Relaxed structures: Fd-3m C(100) on C2/c BeP2(11-1)

10 cells of C(100) on 1 of BeP2(11-1), with [001] along [1-10]; the film is strained by +3.3% and −0.5% in the plane and −0.1% along its normal. The learned potential PET-MAD placed the film on the substrate, for up to three pairs of terminations. DFT then relaxed up to 6 Å on each side of the interface, with the rest of the substrate held and the rest of the film rigid, and the same atoms of each slab alone.

The interface (Be32C160H20P64), relaxed in r2SCAN+rVV10:
276
Lattice="7.0808 0 0 1.7658 9.1928 0 0 0 50.4" pbc="T T F"
P 1.739 4.027 6.743
P 3.469 7.071 6.742
P 7.106 7.099 6.749
Be 5.292 4.128 7.346
Be 3.501 0.932 7.436
Be 7.073 0.927 7.435
P 3.48 3.045 7.646
Be 1.745 6.035 7.613
P 5.293 6.181 7.577
P 3.515 9.047 7.645
P 7.097 3.03 7.655
P 7.053 9.081 7.661
Be 5.301 6.108 9.742
P 1.749 6.077 9.767
P 7.097 3.016 9.886
P 3.505 3.058 9.872
P 3.511 9.157 9.898
P 7.094 9.173 9.904
Be 5.279 2.079 10.517
Be 1.784 2.047 10.552
P 3.555 5.124 10.593
P 7.039 5.095 10.598
Be 1.755 8.046 10.59
P 5.307 8.082 10.576
P 1.733 2.005 12.713
P 5.339 2.023 12.702
P 1.753 8.181 12.736
Be 5.305 8.224 12.71
Be 3.51 5.045 12.771
Be 7.092 5.029 12.785
P 3.56 7.128 13.419
P 7.04 7.112 13.434
P 3.541 1.017 13.465
Be 7.072 0.971 13.509
P 1.775 4.064 13.47
P 5.287 4.091 13.451
Be 3.538 1.037 15.577
P 7.069 0.992 15.621
P 3.52 7.138 15.616
P 7.089 7.11 15.634
P 1.735 4.074 15.667
P 5.336 4.089 15.652
P 3.542 3.021 16.35
Be 1.785 6.157 16.315
Be 5.284 6.173 16.301
P 1.796 0.003 16.373
Be 7.071 2.977 16.376
P 7.037 9.178 16.384
Be 3.54 3.126 18.487
P 7.069 3.082 18.513
P 1.733 6.1 18.49
P 5.339 6.117 18.48
Be 3.511 9.139 18.548
Be 7.093 9.123 18.562
P 1.795 2.029 19.196
P 5.274 2.014 19.211
P 3.542 5.111 19.242
P 1.776 8.158 19.247
P 5.288 8.185 19.229
Be 7.072 5.065 19.286
P 1.755 2.039 21.393
P 5.323 2.012 21.412
Be 3.539 5.132 21.354
P 7.07 5.086 21.398
P 1.736 8.168 21.444
P 5.337 8.183 21.43
Be 3.519 1.074 22.078
Be 7.1 1.058 22.092
P 3.542 7.115 22.127
P 1.797 4.098 22.15
P 5.272 4.08 22.161
Be 7.071 7.072 22.153
P 3.563 1.087 24.294
Be 1.706 3.941 24.281
Be 5.351 3.911 24.3
P 7.043 7.173 24.299
Be 3.554 7.285 24.292
P 7.143 1.007 24.355
Be 5.329 0.022 24.824
P 1.792 6.045 24.753
P 5.241 6.006 24.798
P 3.509 3.141 25.026
P 7.079 3.006 25.182
P 1.856 0.088 25.294
P 1.657 6.035 26.893
P 5.106 5.992 26.964
Be 6.959 2.854 27.475
Be 2.496 0.82 27.582
P 3.37 2.784 27.621
P 5.231 4.015 27.727
P 5.96 0.806 27.785
Be 6.933 6.61 27.814
P 1.594 4.094 27.876
Be 3.376 6.679 27.911
P 5.742 8.511 27.89
P 2.362 8.653 28.337
C 1.653 0.619 29.338
C 3.185 5.957 29.533
C 7.328 6.627 29.518
C 5.342 8.159 29.522
C 5.613 1.062 29.577
C 6.719 2.204 29.568
C 3.761 2.917 29.552
C 4.934 4.066 29.552
C 2.015 4.754 29.558
C 8.512 7.813 29.652
C 0.831 1.582 30.273
C 4.408 1.727 30.329
C 6.09 3.413 30.338
C 4.307 5.269 30.343
C 7.952 5.428 30.34
C 6.175 7.231 30.344
C 4.348 8.978 30.268
C 2.654 3.579 30.378
C 2.535 7.072 30.434
C 7.903 9.006 30.44
C 7.022 4.413 31.148
C 3.475 0.762 31.185
C 1.714 2.587 31.158
C 5.262 6.225 31.181
C 3.478 8.041 31.224
C 7.075 0.681 31.29
C 5.261 2.56 31.329
C 3.488 4.416 31.35
C 6.976 8.147 31.318
C 1.691 6.241 31.361
C 2.591 1.663 32.09
C 0.822 3.49 32.081
C 6.138 5.316 32.09
C 4.376 7.15 32.106
C 2.619 8.979 32.148
C 6.104 9.034 32.147
C 6.156 1.635 32.169
C 4.375 3.487 32.192
C 2.593 5.33 32.202
C 7.886 7.179 32.187
C 1.724 0.725 33.018
C 5.249 0.734 33.041
C 3.477 2.564 33.031
C 7.031 2.569 33.022
C 1.706 4.399 33.03
C 5.262 4.41 33.034
C 3.49 6.248 33.041
C 7.007 6.245 33.029
C 1.712 8.083 33.046
C 5.239 8.087 33.023
C 0.828 1.649 33.919
C 4.368 1.649 33.919
C 2.597 3.487 33.919
C 6.137 3.487 33.919
C 4.366 5.326 33.919
C 7.907 5.326 33.919
C 2.595 7.164 33.919
C 6.136 7.164 33.919
C 4.364 9.003 33.919
C 7.905 9.003 33.919
C 3.483 0.729 34.807
C 7.024 0.729 34.807
C 1.712 2.568 34.807
C 5.253 2.568 34.807
C 3.482 4.407 34.807
C 7.022 4.407 34.807
C 1.71 6.245 34.807
C 5.251 6.245 34.807
C 3.48 8.084 34.807
C 7.02 8.084 34.807
C 2.598 1.649 35.695
C 6.138 1.649 35.695
C 0.827 3.487 35.695
C 4.367 3.487 35.695
C 2.596 5.326 35.695
C 6.136 5.326 35.695
C 4.365 7.164 35.695
C 7.906 7.164 35.695
C 2.594 9.003 35.695
C 6.135 9.003 35.695
C 1.713 0.729 36.584
C 5.254 0.729 36.584
C 3.482 2.568 36.584
C 7.023 2.568 36.584
C 1.711 4.407 36.584
C 5.252 4.407 36.584
C 3.481 6.245 36.584
C 7.021 6.245 36.584
C 1.71 8.084 36.584
C 5.25 8.084 36.584
C 0.828 1.649 37.472
C 4.368 1.649 37.472
C 2.597 3.487 37.472
C 6.137 3.487 37.472
C 4.366 5.326 37.472
C 7.907 5.326 37.472
C 2.595 7.164 37.472
C 6.136 7.164 37.472
C 4.364 9.003 37.472
C 7.905 9.003 37.472
C 3.483 0.729 38.36
C 7.024 0.729 38.36
C 1.712 2.568 38.36
C 5.253 2.568 38.36
C 3.482 4.407 38.36
C 7.022 4.407 38.36
C 1.71 6.245 38.36
C 5.251 6.245 38.36
C 3.48 8.084 38.36
C 7.02 8.084 38.36
C 2.598 1.649 39.244
C 6.138 1.649 39.244
C 0.827 3.487 39.244
C 4.367 3.487 39.244
C 2.596 5.326 39.244
C 6.136 5.326 39.244
C 4.365 7.164 39.244
C 7.906 7.164 39.244
C 2.594 9.003 39.244
C 6.135 9.003 39.244
C 1.713 0.73 40.131
C 5.254 0.73 40.131
C 3.483 2.568 40.131
C 7.023 2.568 40.131
C 1.712 4.407 40.131
C 5.252 4.407 40.131
C 3.481 6.245 40.131
C 7.021 6.245 40.131
C 1.71 8.084 40.131
C 5.25 8.084 40.131
C 0.827 1.648 41.012
C 4.367 1.648 41.012
C 2.596 3.486 41.012
C 6.136 3.486 41.012
C 4.365 5.325 41.012
C 7.906 5.325 41.012
C 2.594 7.163 41.012
C 6.135 7.163 41.012
C 4.363 9.002 41.012
C 7.904 9.002 41.012
C 3.481 0.724 41.909
C 7.022 0.724 41.909
C 1.71 2.563 41.909
C 5.251 2.563 41.909
C 3.48 4.401 41.909
C 7.02 4.401 41.909
C 1.709 6.24 41.909
C 5.249 6.24 41.909
C 3.478 8.078 41.909
C 7.018 8.078 41.909
C 2.701 1.751 42.743
C 6.241 1.751 42.743
C 0.929 3.59 42.743
C 4.47 3.59 42.743
C 2.699 5.428 42.743
C 6.239 5.428 42.743
C 4.468 7.267 42.743
C 8.009 7.267 42.743
C 2.697 9.105 42.743
C 6.237 9.105 42.743
H 1.688 0.57 43.016
H 5.229 0.57 43.016
H 3.457 2.408 43.016
H 6.998 2.408 43.016
H 1.686 4.247 43.016
H 5.227 4.247 43.016
H 3.456 6.085 43.016
H 6.996 6.085 43.016
H 1.685 7.924 43.016
H 5.225 7.924 43.016
H 2.367 1.487 43.746
H 5.908 1.487 43.746
H 4.137 3.325 43.746
H 7.677 3.325 43.746
H 2.366 5.164 43.746
H 5.906 5.164 43.746
H 4.135 7.003 43.746
H 7.675 7.003 43.746
H 2.364 8.841 43.746
H 5.904 8.841 43.746
